Relaxed structures from a DFT study of H2 adsorbed on Ru(0001) precovered with 11.8 O per nm²

They can include metastable forms and reference structures, such as a clean host or a free molecule. Learned potentials proposed many of the starting structures, and made any amorphous part.

A slab (H2O12Ru64), relaxed in rev-vdW-DF2 with the first 32 atoms held:
78
Lattice="10.8425 0 0 -5.4212 9.3898 0 0 0 25" pbc="T T F"
Ru 0 1.565 6
Ru 2.711 1.565 6
Ru 5.421 1.565 6
Ru 8.132 1.565 6
Ru -1.355 3.912 6
Ru 1.355 3.912 6
Ru 4.066 3.912 6
Ru 6.777 3.912 6
Ru -2.711 6.26 6
Ru 0 6.26 6
Ru 2.711 6.26 6
Ru 5.421 6.26 6
Ru -4.066 8.607 6
Ru -1.355 8.607 6
Ru 1.355 8.607 6
Ru 4.066 8.607 6
Ru 1.355 0.783 8.138
Ru 4.066 0.783 8.138
Ru 6.777 0.783 8.138
Ru 9.487 0.783 8.138
Ru 0 3.13 8.138
Ru 2.711 3.13 8.138
Ru 5.421 3.13 8.138
Ru 8.132 3.13 8.138
Ru -1.355 5.477 8.138
Ru 1.355 5.477 8.138
Ru 4.066 5.477 8.138
Ru 6.777 5.477 8.138
Ru -2.711 7.825 8.138
Ru 0 7.825 8.138
Ru 2.711 7.825 8.138
Ru 5.421 7.825 8.138
Ru -0.008 1.584 10.258
Ru 2.704 1.569 10.312
Ru 5.413 1.584 10.258
Ru 8.126 1.569 10.313
Ru -1.341 3.904 10.256
Ru 1.335 3.91 10.258
Ru 4.08 3.904 10.255
Ru 6.756 3.91 10.258
Ru -2.719 6.279 10.258
Ru -0.006 6.263 10.313
Ru 2.703 6.279 10.258
Ru 5.415 6.263 10.313
Ru -4.052 8.599 10.255
Ru -1.376 8.605 10.258
Ru 1.37 8.599 10.256
Ru 4.045 8.605 10.258
Ru 1.374 0.791 12.425
Ru 4.045 0.794 12.429
Ru 6.795 0.79 12.427
Ru 9.467 0.794 12.431
Ru 2.713 3.11 12.426
Ru 8.134 3.11 12.427
Ru -1.337 5.485 12.427
Ru 1.335 5.489 12.431
Ru 4.084 5.486 12.427
Ru 6.756 5.489 12.43
Ru 0.002 7.805 12.427
Ru 5.423 7.805 12.427
Ru -0.003 3.132 12.461
Ru 5.418 3.132 12.461
Ru -2.714 7.827 12.461
Ru 2.707 7.827 12.462
O 0.003 1.555 13.658
O 5.423 1.555 13.658
O -1.363 3.917 13.665
O 1.365 3.914 13.658
O 4.058 3.917 13.664
O 6.786 3.915 13.658
O -2.708 6.25 13.658
O 2.713 6.25 13.658
O -4.074 8.612 13.664
O -1.346 8.611 13.658
O 1.348 8.612 13.665
O 4.076 8.61 13.658
H 3.037 1.411 15.867
H 2.369 1.757 15.859

A slab (H2O12Ru64), relaxed in rev-vdW-DF2 with the first 32 atoms held:
78
Lattice="10.8425 0 0 -5.4212 9.3898 0 0 0 25" pbc="T T F"
Ru 0 1.565 6
Ru 2.711 1.565 6
Ru 5.421 1.565 6
Ru 8.132 1.565 6
Ru -1.355 3.912 6
Ru 1.355 3.912 6
Ru 4.066 3.912 6
Ru 6.777 3.912 6
Ru -2.711 6.26 6
Ru 0 6.26 6
Ru 2.711 6.26 6
Ru 5.421 6.26 6
Ru -4.066 8.607 6
Ru -1.355 8.607 6
Ru 1.355 8.607 6
Ru 4.066 8.607 6
Ru 1.355 0.783 8.138
Ru 4.066 0.783 8.138
Ru 6.777 0.783 8.138
Ru 9.487 0.783 8.138
Ru 0 3.13 8.138
Ru 2.711 3.13 8.138
Ru 5.421 3.13 8.138
Ru 8.132 3.13 8.138
Ru -1.355 5.477 8.138
Ru 1.355 5.477 8.138
Ru 4.066 5.477 8.138
Ru 6.777 5.477 8.138
Ru -2.711 7.825 8.138
Ru 0 7.825 8.138
Ru 2.711 7.825 8.138
Ru 5.421 7.825 8.138
Ru 0.002 1.575 10.231
Ru 5.411 1.577 10.232
Ru -1.347 3.92 10.248
Ru 6.76 3.921 10.247
Ru 2.707 1.548 10.277
Ru 8.125 1.565 10.32
Ru 1.334 3.921 10.283
Ru 4.077 3.918 10.282
Ru -2.717 6.265 10.286
Ru -0.006 6.255 10.265
Ru 2.705 6.262 10.252
Ru 5.42 6.259 10.266
Ru -4.065 8.606 10.266
Ru -1.364 8.61 10.264
Ru 1.353 8.601 10.27
Ru 4.065 8.601 10.268
Ru 1.372 0.807 12.408
Ru 4.047 0.808 12.409
Ru 6.797 0.799 12.427
Ru 9.466 0.797 12.423
Ru 0.016 3.124 12.391
Ru 2.709 3.138 12.373
Ru 5.4 3.124 12.393
Ru 8.13 3.097 12.403
Ru 1.365 5.437 12.412
Ru 4.052 5.436 12.411
Ru -1.333 5.459 12.477
Ru 6.749 5.46 12.481
Ru -0.001 7.821 12.508
Ru 5.424 7.822 12.51
Ru -2.712 7.86 12.483
Ru 2.711 7.853 12.485
O 0.038 1.605 13.646
O 5.383 1.605 13.648
O -1.333 3.837 13.656
O 6.752 3.837 13.655
O 0.055 6.185 13.695
O 2.71 6.162 13.662
O 5.362 6.185 13.697
O -2.711 6.255 13.67
O -4.042 8.684 13.692
O -1.378 8.684 13.688
O 1.373 8.669 13.695
O 4.048 8.671 13.696
H 2.727 2.611 14.11
H 2.684 3.455 14.163

A slab (H2O12Ru64), relaxed in rev-vdW-DF2 with the first 32 atoms held:
78
Lattice="10.8425 0 0 -5.4212 9.3898 0 0 0 25" pbc="T T F"
Ru 0 1.565 6
Ru 2.711 1.565 6
Ru 5.421 1.565 6
Ru 8.132 1.565 6
Ru -1.355 3.912 6
Ru 1.355 3.912 6
Ru 4.066 3.912 6
Ru 6.777 3.912 6
Ru -2.711 6.26 6
Ru 0 6.26 6
Ru 2.711 6.26 6
Ru 5.421 6.26 6
Ru -4.066 8.607 6
Ru -1.355 8.607 6
Ru 1.355 8.607 6
Ru 4.066 8.607 6
Ru 1.355 0.783 8.138
Ru 4.066 0.783 8.138
Ru 6.777 0.783 8.138
Ru 9.487 0.783 8.138
Ru 0 3.13 8.138
Ru 2.711 3.13 8.138
Ru 5.421 3.13 8.138
Ru 8.132 3.13 8.138
Ru -1.355 5.477 8.138
Ru 1.355 5.477 8.138
Ru 4.066 5.477 8.138
Ru 6.777 5.477 8.138
Ru -2.711 7.825 8.138
Ru 0 7.825 8.138
Ru 2.711 7.825 8.138
Ru 5.421 7.825 8.138
Ru -0.01 1.588 10.249
Ru -1.344 3.906 10.25
Ru 1.337 3.904 10.25
Ru -1.362 8.599 10.242
Ru 2.705 1.569 10.319
Ru 5.415 1.574 10.255
Ru 8.129 1.575 10.316
Ru 4.075 3.91 10.276
Ru 6.764 3.904 10.255
Ru -2.723 6.277 10.291
Ru 0 6.269 10.283
Ru 2.709 6.272 10.265
Ru 5.409 6.27 10.257
Ru -4.068 8.604 10.256
Ru 1.361 8.603 10.254
Ru 4.058 8.603 10.271
Ru 1.369 0.811 12.42
Ru 4.049 0.79 12.437
Ru 6.79 0.795 12.431
Ru 9.468 0.808 12.427
Ru 2.711 3.103 12.422
Ru 8.136 3.14 12.408
Ru -1.362 5.529 12.36
Ru 1.346 5.5 12.408
Ru 6.785 5.513 12.419
Ru -2.681 7.794 12.413
Ru -0.028 7.777 12.431
Ru -0.007 3.134 12.46
Ru 5.42 3.096 12.468
Ru 4.074 5.485 12.513
Ru 2.682 7.841 12.469
Ru 5.442 7.813 12.484
O 1.357 3.927 13.641
O 6.827 3.922 13.644
O -1.38 4.027 13.633
O -3.988 8.627 13.648
O 5.429 1.535 13.683
O -0.009 1.565 13.674
O 4.04 3.848 13.676
O 2.642 6.274 13.685
O 5.493 6.259 13.72
O -1.37 8.562 13.669
O 1.315 8.612 13.661
O 4.04 8.662 13.665
H -1.475 6.738 15.811
H -1.493 5.987 15.852

A slab (H2O12Ru64), relaxed in rev-vdW-DF2 with the first 32 atoms held:
78
Lattice="10.8425 0 0 -5.4212 9.3898 0 0 0 25" pbc="T T F"
Ru 0 1.565 6
Ru 2.711 1.565 6
Ru 5.421 1.565 6
Ru 8.132 1.565 6
Ru -1.355 3.912 6
Ru 1.355 3.912 6
Ru 4.066 3.912 6
Ru 6.777 3.912 6
Ru -2.711 6.26 6
Ru 0 6.26 6
Ru 2.711 6.26 6
Ru 5.421 6.26 6
Ru -4.066 8.607 6
Ru -1.355 8.607 6
Ru 1.355 8.607 6
Ru 4.066 8.607 6
Ru 1.355 0.783 8.138
Ru 4.066 0.783 8.138
Ru 6.777 0.783 8.138
Ru 9.487 0.783 8.138
Ru 0 3.13 8.138
Ru 2.711 3.13 8.138
Ru 5.421 3.13 8.138
Ru 8.132 3.13 8.138
Ru -1.355 5.477 8.138
Ru 1.355 5.477 8.138
Ru 4.066 5.477 8.138
Ru 6.777 5.477 8.138
Ru -2.711 7.825 8.138
Ru 0 7.825 8.138
Ru 2.711 7.825 8.138
Ru 5.421 7.825 8.138
Ru -0.004 1.569 10.248
Ru 5.415 1.568 10.244
Ru -1.36 3.915 10.249
Ru 6.773 3.914 10.247
Ru -0.005 6.262 10.248
Ru 2.704 6.26 10.246
Ru -1.359 8.609 10.248
Ru 2.707 1.552 10.284
Ru 8.128 1.567 10.291
Ru 1.335 3.923 10.284
Ru 4.078 3.923 10.279
Ru -2.719 6.264 10.313
Ru 5.419 6.267 10.25
Ru -4.074 8.607 10.251
Ru 1.351 8.61 10.291
Ru 4.064 8.608 10.29
Ru 1.377 0.819 12.401
Ru 4.04 0.822 12.398
Ru 0.04 3.134 12.402
Ru 2.705 3.128 12.371
Ru 5.378 3.13 12.398
Ru 1.371 5.438 12.4
Ru 4.046 5.443 12.399
Ru -1.363 5.481 12.408
Ru 6.775 5.48 12.411
Ru -2.714 7.823 12.41
Ru 6.758 0.791 12.508
Ru 9.498 0.788 12.508
Ru 8.127 3.158 12.474
Ru -0.026 7.814 12.473
Ru 2.709 7.809 12.508
Ru 5.441 7.812 12.477
O 0.107 1.629 13.688
O 5.306 1.631 13.691
O 8.13 1.597 13.698
O -1.308 3.953 13.655
O 6.724 3.951 13.658
O 2.708 6.129 13.687
O -0.011 6.197 13.653
O 5.429 6.197 13.661
O -4.008 8.632 13.659
O -1.416 8.634 13.655
O 1.326 8.591 13.697
O 4.089 8.592 13.701
H 3.15 3.347 14.129
H 2.388 2.994 14.168

A slab (H2O12Ru64), relaxed in rev-vdW-DF2 with the first 32 atoms held:
78
Lattice="10.8425 0 0 -5.4212 9.3898 0 0 0 25" pbc="T T F"
Ru 0 1.565 6
Ru 2.711 1.565 6
Ru 5.421 1.565 6
Ru 8.132 1.565 6
Ru -1.355 3.912 6
Ru 1.355 3.912 6
Ru 4.066 3.912 6
Ru 6.777 3.912 6
Ru -2.711 6.26 6
Ru 0 6.26 6
Ru 2.711 6.26 6
Ru 5.421 6.26 6
Ru -4.066 8.607 6
Ru -1.355 8.607 6
Ru 1.355 8.607 6
Ru 4.066 8.607 6
Ru 1.355 0.783 8.138
Ru 4.066 0.783 8.138
Ru 6.777 0.783 8.138
Ru 9.487 0.783 8.138
Ru 0 3.13 8.138
Ru 2.711 3.13 8.138
Ru 5.421 3.13 8.138
Ru 8.132 3.13 8.138
Ru -1.355 5.477 8.138
Ru 1.355 5.477 8.138
Ru 4.066 5.477 8.138
Ru 6.777 5.477 8.138
Ru -2.711 7.825 8.138
Ru 0 7.825 8.138
Ru 2.711 7.825 8.138
Ru 5.421 7.825 8.138
Ru -0.008 1.584 10.258
Ru 2.704 1.569 10.313
Ru 5.413 1.584 10.258
Ru 8.126 1.569 10.313
Ru -1.341 3.904 10.256
Ru 1.335 3.91 10.258
Ru 4.08 3.904 10.256
Ru 6.756 3.91 10.258
Ru -2.719 6.279 10.258
Ru -0.006 6.263 10.313
Ru 2.703 6.279 10.258
Ru 5.415 6.263 10.312
Ru -4.051 8.599 10.255
Ru -1.376 8.605 10.258
Ru 1.37 8.599 10.256
Ru 4.045 8.605 10.258
Ru 1.373 0.791 12.427
Ru 4.045 0.794 12.43
Ru 6.795 0.791 12.427
Ru 9.466 0.794 12.431
Ru 2.713 3.11 12.427
Ru 8.134 3.11 12.427
Ru -1.337 5.485 12.427
Ru 1.334 5.489 12.43
Ru 4.084 5.486 12.425
Ru 6.755 5.489 12.429
Ru 0.002 7.805 12.427
Ru 5.423 7.805 12.425
Ru -0.004 3.132 12.462
Ru 5.418 3.132 12.461
Ru -2.714 7.827 12.461
Ru 2.707 7.827 12.461
O 0.002 1.555 13.658
O 5.424 1.555 13.658
O -1.363 3.917 13.665
O 1.365 3.915 13.658
O 4.058 3.917 13.664
O 6.786 3.916 13.658
O -2.709 6.25 13.657
O 2.713 6.25 13.657
O -4.074 8.611 13.664
O -1.346 8.61 13.658
O 1.348 8.612 13.665
O 4.076 8.609 13.658
H 5.572 5.889 15.846
H 5.231 6.559 15.853

A slab (H2O12Ru64), relaxed in rev-vdW-DF2 with the first 32 atoms held:
78
Lattice="10.8425 0 0 -5.4212 9.3898 0 0 0 25" pbc="T T F"
Ru 0 1.565 6
Ru 2.711 1.565 6
Ru 5.421 1.565 6
Ru 8.132 1.565 6
Ru -1.355 3.912 6
Ru 1.355 3.912 6
Ru 4.066 3.912 6
Ru 6.777 3.912 6
Ru -2.711 6.26 6
Ru 0 6.26 6
Ru 2.711 6.26 6
Ru 5.421 6.26 6
Ru -4.066 8.607 6
Ru -1.355 8.607 6
Ru 1.355 8.607 6
Ru 4.066 8.607 6
Ru 1.355 0.783 8.138
Ru 4.066 0.783 8.138
Ru 6.777 0.783 8.138
Ru 9.487 0.783 8.138
Ru 0 3.13 8.138
Ru 2.711 3.13 8.138
Ru 5.421 3.13 8.138
Ru 8.132 3.13 8.138
Ru -1.355 5.477 8.138
Ru 1.355 5.477 8.138
Ru 4.066 5.477 8.138
Ru 6.777 5.477 8.138
Ru -2.711 7.825 8.138
Ru 0 7.825 8.138
Ru 2.711 7.825 8.138
Ru 5.421 7.825 8.138
Ru -0.008 1.584 10.258
Ru 2.704 1.569 10.313
Ru 5.413 1.584 10.258
Ru 8.126 1.569 10.313
Ru -1.341 3.904 10.256
Ru 1.335 3.91 10.258
Ru 4.08 3.904 10.256
Ru 6.756 3.91 10.258
Ru -2.719 6.279 10.258
Ru -0.006 6.263 10.313
Ru 2.702 6.279 10.258
Ru 5.415 6.263 10.312
Ru -4.052 8.599 10.256
Ru -1.376 8.605 10.258
Ru 1.37 8.599 10.256
Ru 4.045 8.605 10.258
Ru 1.374 0.79 12.427
Ru 4.045 0.794 12.431
Ru 6.795 0.791 12.427
Ru 9.466 0.794 12.43
Ru 2.713 3.11 12.427
Ru 8.134 3.11 12.427
Ru -1.337 5.485 12.427
Ru 1.334 5.489 12.43
Ru 4.084 5.486 12.425
Ru 6.755 5.49 12.429
Ru 0.002 7.805 12.427
Ru 5.423 7.805 12.425
Ru -0.004 3.132 12.462
Ru 5.418 3.132 12.461
Ru -2.714 7.827 12.461
Ru 2.707 7.827 12.461
O 0.002 1.555 13.658
O 5.424 1.555 13.658
O -1.363 3.917 13.665
O 1.365 3.915 13.658
O 4.059 3.918 13.665
O 6.786 3.916 13.657
O 2.713 6.25 13.657
O -2.709 6.25 13.657
O -4.074 8.611 13.665
O -1.346 8.61 13.658
O 1.348 8.612 13.665
O 4.076 8.61 13.657
H 5.219 5.909 15.833
H 5.599 6.558 15.851

A slab (H2O12Ru64), relaxed in rev-vdW-DF2 with the first 32 atoms held:
78
Lattice="10.8425 0 0 -5.4212 9.3898 0 0 0 22.5" pbc="T T F"
Ru 0 1.565 6
Ru 2.711 1.565 6
Ru 5.421 1.565 6
Ru 8.132 1.565 6
Ru -1.355 3.912 6
Ru 1.355 3.912 6
Ru 4.066 3.912 6
Ru 6.777 3.912 6
Ru -2.711 6.26 6
Ru 0 6.26 6
Ru 2.711 6.26 6
Ru 5.421 6.26 6
Ru -4.066 8.607 6
Ru -1.355 8.607 6
Ru 1.355 8.607 6
Ru 4.066 8.607 6
Ru 1.355 0.783 8.138
Ru 4.066 0.783 8.138
Ru 6.777 0.783 8.138
Ru 9.487 0.783 8.138
Ru 0 3.13 8.138
Ru 2.711 3.13 8.138
Ru 5.421 3.13 8.138
Ru 8.132 3.13 8.138
Ru -1.355 5.477 8.138
Ru 1.355 5.477 8.138
Ru 4.066 5.477 8.138
Ru 6.777 5.477 8.138
Ru -2.711 7.825 8.138
Ru 0 7.825 8.138
Ru 2.711 7.825 8.138
Ru 5.421 7.825 8.138
Ru -0.001 1.574 10.235
Ru 5.413 1.575 10.237
Ru -1.351 3.919 10.246
Ru 6.762 3.919 10.245
Ru 2.705 1.565 10.281
Ru 8.124 1.566 10.322
Ru 1.343 3.914 10.285
Ru 4.066 3.912 10.282
Ru -2.716 6.264 10.288
Ru -0.008 6.259 10.264
Ru 2.705 6.264 10.256
Ru 5.421 6.262 10.265
Ru -4.068 8.604 10.266
Ru -1.361 8.607 10.264
Ru 1.351 8.601 10.272
Ru 4.066 8.601 10.27
Ru 2.708 3.134 12.339
Ru 1.387 0.816 12.413
Ru 4.031 0.818 12.416
Ru 6.795 0.794 12.429
Ru 9.467 0.793 12.425
Ru 0.023 3.131 12.398
Ru 5.39 3.131 12.402
Ru 8.13 3.096 12.407
Ru 1.362 5.422 12.418
Ru 4.055 5.421 12.417
Ru -1.331 5.457 12.476
Ru 6.748 5.458 12.48
Ru 0.003 7.822 12.51
Ru 2.711 7.85 12.488
Ru 5.418 7.822 12.512
Ru -2.712 7.862 12.481
O 0.049 1.609 13.643
O 5.373 1.608 13.645
O -1.334 3.837 13.659
O 6.752 3.837 13.658
O 2.71 6.141 13.658
O 0.053 6.184 13.697
O 5.364 6.183 13.699
O -2.71 6.256 13.664
O -4.041 8.685 13.689
O -1.381 8.685 13.686
O 1.373 8.667 13.702
O 4.048 8.668 13.702
H 3.036 3.358 15.318
H 2.423 2.918 15.363
